Relaxed structures: P63/mmc Pt2B(0001) on P42/mnm TiO2(110)

8 cells of Pt2B(0001) on 3 of TiO2(110), with [11-20] along [001]; the film is strained by +1.2% and −3.9% in the plane and +1.6% along its normal. The learned potential PET-MAD placed the film on the substrate, for up to three pairs of terminations. DFT then relaxed up to 6 Å on each side of the interface, with the rest of the substrate held and the rest of the film rigid, and the same atoms of each slab alone.

The interface (24 B, 72 O, 48 Pt and 36 Ti atoms), relaxed in r2SCAN+rVV10:
180
Lattice="2.9574 0 0 0 19.463 0 0 0 48" pbc="T T F"
O 0.01 6.484 7.011
O 0.01 12.972 7.011
O 0.01 19.46 7.011
Ti 1.497 0.003 8.073
O 1.484 2.026 8.139
O 1.485 4.46 8.145
Ti 1.497 6.491 8.073
O 1.484 8.514 8.139
O 1.485 10.948 8.145
Ti 1.497 12.979 8.073
O 1.484 15.001 8.139
O 1.485 17.436 8.145
Ti 0.004 3.245 8.467
Ti 0.004 9.732 8.467
Ti 0.004 16.22 8.467
O 0 0.003 9.55
O 0 6.491 9.55
O 0 12.978 9.55
O 0 3.242 10.264
O 0 9.73 10.264
O 0 16.218 10.264
Ti 0.012 -0.001 11.402
Ti 0.012 6.487 11.402
Ti 0.012 12.974 11.402
O 1.478 1.298 11.511
O 1.478 5.187 11.51
O 1.478 7.786 11.511
O 1.478 11.675 11.51
O 1.478 14.273 11.511
O 1.478 18.162 11.51
Ti 1.478 3.243 11.622
Ti 1.478 9.731 11.622
Ti 1.478 16.218 11.622
O 0 3.244 12.798
O 0 9.732 12.798
O 0 16.219 12.798
O 0 0 13.502
O 0 6.488 13.502
O 0 12.975 13.502
Ti 1.479 0 14.772
O 1.479 1.974 14.772
Ti 0 3.244 14.772
O 1.479 4.514 14.772
Ti 1.479 6.488 14.772
O 1.479 8.462 14.772
Ti 0 9.732 14.772
O 1.479 11.001 14.772
Ti 1.479 12.975 14.772
O 1.479 14.949 14.772
Ti 0 16.219 14.772
O 1.479 17.489 14.772
O 0 0 16.042
O 0 6.488 16.042
O 0 12.975 16.042
O 0 3.244 16.746
O 0 9.732 16.746
O 0 16.219 16.746
Ti 0 0 18.016
O 1.479 1.27 18.016
Ti 1.479 3.244 18.016
O 1.479 5.218 18.016
Ti 0 6.488 18.016
O 1.479 7.758 18.016
Ti 1.479 9.732 18.016
O 1.479 11.705 18.016
Ti 0 12.975 18.016
O 1.479 14.245 18.016
Ti 1.479 16.219 18.016
O 1.479 18.193 18.016
O 0 3.244 19.285
O 0 9.732 19.285
O 0 16.219 19.285
O 0 0 19.99
O 0 6.488 19.99
O 0 12.975 19.99
Ti 1.477 0.015 21.207
Ti 1.476 6.498 21.206
Ti 1.478 12.985 21.208
O 1.476 1.962 21.259
Ti 2.953 3.254 21.284
O 1.474 4.531 21.259
O 1.469 8.451 21.26
Ti 2.943 9.741 21.276
O 1.47 11.02 21.257
O 1.49 14.937 21.26
Ti 0.015 16.229 21.27
O 1.49 17.506 21.259
O 0.003 0.008 22.564
O 2.952 6.492 22.555
O 0.001 12.977 22.569
O 2.941 3.244 23.218
O 2.922 9.742 23.216
O 0.045 16.221 23.216
Ti 0.019 0.01 24.402
Ti 2.932 6.491 24.394
Ti 0.006 12.977 24.405
Ti 1.411 9.726 24.54
Ti 1.562 16.228 24.533
O 1.481 1.254 24.628
Ti 1.453 3.257 24.552
O 1.464 5.251 24.601
O 1.458 7.731 24.595
O 1.472 11.729 24.638
O 1.493 14.222 24.62
O 1.495 18.227 24.606
O 2.893 9.676 25.738
O 0.081 16.24 25.73
O 2.929 3.293 25.75
Pt 0.884 6.642 27.691
Pt 2.175 18.825 27.722
Pt 0.698 1.722 27.777
Pt 2.369 4.191 27.756
Pt 2.498 9.113 27.76
Pt 0.868 11.569 27.795
Pt 2.268 13.919 27.76
Pt 0.566 16.373 27.773
B 0.679 0.104 29.131
B 0.906 5.018 29.086
B 2.405 7.396 29.1
B 2.077 17.196 29.14
B 2.22 2.525 29.171
B 0.983 9.881 29.164
B 2.337 12.293 29.166
B 0.751 14.682 29.172
Pt 2.381 4.226 30.538
Pt 2.445 9.072 30.521
Pt 0.619 16.394 30.516
Pt 0.767 1.805 30.6
Pt 0.961 6.644 30.559
Pt 0.86 11.513 30.612
Pt 2.204 13.947 30.604
Pt 2.135 18.844 30.581
Pt 0.789 0.023 32.971
Pt 2.268 2.456 32.971
Pt 0.789 4.889 32.971
Pt 2.268 7.322 32.971
Pt 0.789 9.755 32.971
Pt 2.268 12.187 32.971
Pt 0.789 14.62 32.971
Pt 2.268 17.053 32.971
B 0.791 1.686 34.383
B 2.269 4.119 34.383
B 0.791 6.551 34.383
B 2.269 8.984 34.383
B 0.791 11.417 34.383
B 2.269 13.85 34.383
B 0.791 16.283 34.383
B 2.269 18.716 34.383
Pt 0.79 0.021 35.795
Pt 2.269 2.454 35.795
Pt 0.79 4.887 35.795
Pt 2.269 7.32 35.795
Pt 0.79 9.753 35.795
Pt 2.269 12.185 35.795
Pt 0.79 14.618 35.795
Pt 2.269 17.051 35.795
Pt 0.787 1.719 38.196
Pt 2.266 4.152 38.196
Pt 0.787 6.585 38.196
Pt 2.266 9.017 38.196
Pt 0.787 11.45 38.196
Pt 2.266 13.883 38.196
Pt 0.787 16.316 38.196
Pt 2.266 18.749 38.196
B 0.786 0.058 39.668
B 2.265 2.491 39.668
B 0.786 4.924 39.668
B 2.265 7.357 39.668
B 0.786 9.79 39.668
B 2.265 12.223 39.668
B 0.786 14.655 39.668
B 2.265 17.088 39.668
Pt 0.784 1.721 41.041
Pt 2.263 4.154 41.041
Pt 0.784 6.587 41.041
Pt 2.263 9.02 41.041
Pt 0.784 11.453 41.041
Pt 2.263 13.886 41.041
Pt 0.784 16.319 41.041
Pt 2.263 18.751 41.041

The strained slab of P63/mmc Pt2B(0001) alone (24 B and 48 Pt atoms), relaxed in r2SCAN+rVV10:
72
Lattice="2.9574 0 0 0 19.463 0 0 0 26.88" pbc="T T F"
Pt 0.793 1.815 6.78
Pt 2.272 4.248 6.781
Pt 0.793 6.681 6.781
Pt 2.271 9.114 6.781
Pt 0.792 11.547 6.78
Pt 2.273 13.979 6.78
Pt 0.795 16.412 6.78
Pt 2.273 18.845 6.781
B 0.792 0.138 8.164
B 2.27 2.57 8.164
B 0.792 5.004 8.164
B 2.27 7.436 8.164
B 0.791 9.869 8.164
B 2.269 12.302 8.164
B 0.792 14.735 8.164
B 2.271 17.167 8.164
Pt 0.788 1.792 9.631
Pt 2.267 4.225 9.631
Pt 0.789 6.658 9.631
Pt 2.268 9.09 9.631
Pt 0.789 11.523 9.631
Pt 2.266 13.956 9.631
Pt 0.786 16.389 9.631
Pt 2.266 18.822 9.631
Pt 0.794 0.082 12.029
Pt 2.273 2.515 12.029
Pt 0.794 4.948 12.029
Pt 2.273 7.381 12.029
Pt 0.794 9.814 12.029
Pt 2.273 12.247 12.029
Pt 0.794 14.68 12.029
Pt 2.273 17.113 12.029
B 0.795 1.745 13.441
B 2.274 4.178 13.441
B 0.795 6.611 13.441
B 2.274 9.044 13.441
B 0.795 11.477 13.441
B 2.274 13.91 13.441
B 0.795 16.342 13.441
B 2.274 18.775 13.441
Pt 0.795 0.081 14.853
Pt 2.274 2.513 14.853
Pt 0.795 4.946 14.853
Pt 2.274 7.379 14.853
Pt 0.795 9.812 14.853
Pt 2.274 12.245 14.853
Pt 0.795 14.678 14.853
Pt 2.274 17.111 14.853
Pt 0.792 1.778 17.254
Pt 2.271 4.211 17.254
Pt 0.792 6.644 17.254
Pt 2.271 9.077 17.254
Pt 0.792 11.51 17.254
Pt 2.271 13.943 17.254
Pt 0.792 16.375 17.254
Pt 2.271 18.808 17.254
B 0.791 0.117 18.726
B 2.269 2.55 18.726
B 0.791 4.983 18.726
B 2.269 7.416 18.726
B 0.791 9.849 18.726
B 2.269 12.282 18.726
B 0.791 14.715 18.726
B 2.269 17.148 18.726
Pt 0.788 1.781 20.099
Pt 2.267 4.213 20.099
Pt 0.788 6.646 20.099
Pt 2.267 9.079 20.099
Pt 0.788 11.512 20.099
Pt 2.267 13.945 20.099
Pt 0.788 16.378 20.099
Pt 2.267 18.811 20.099
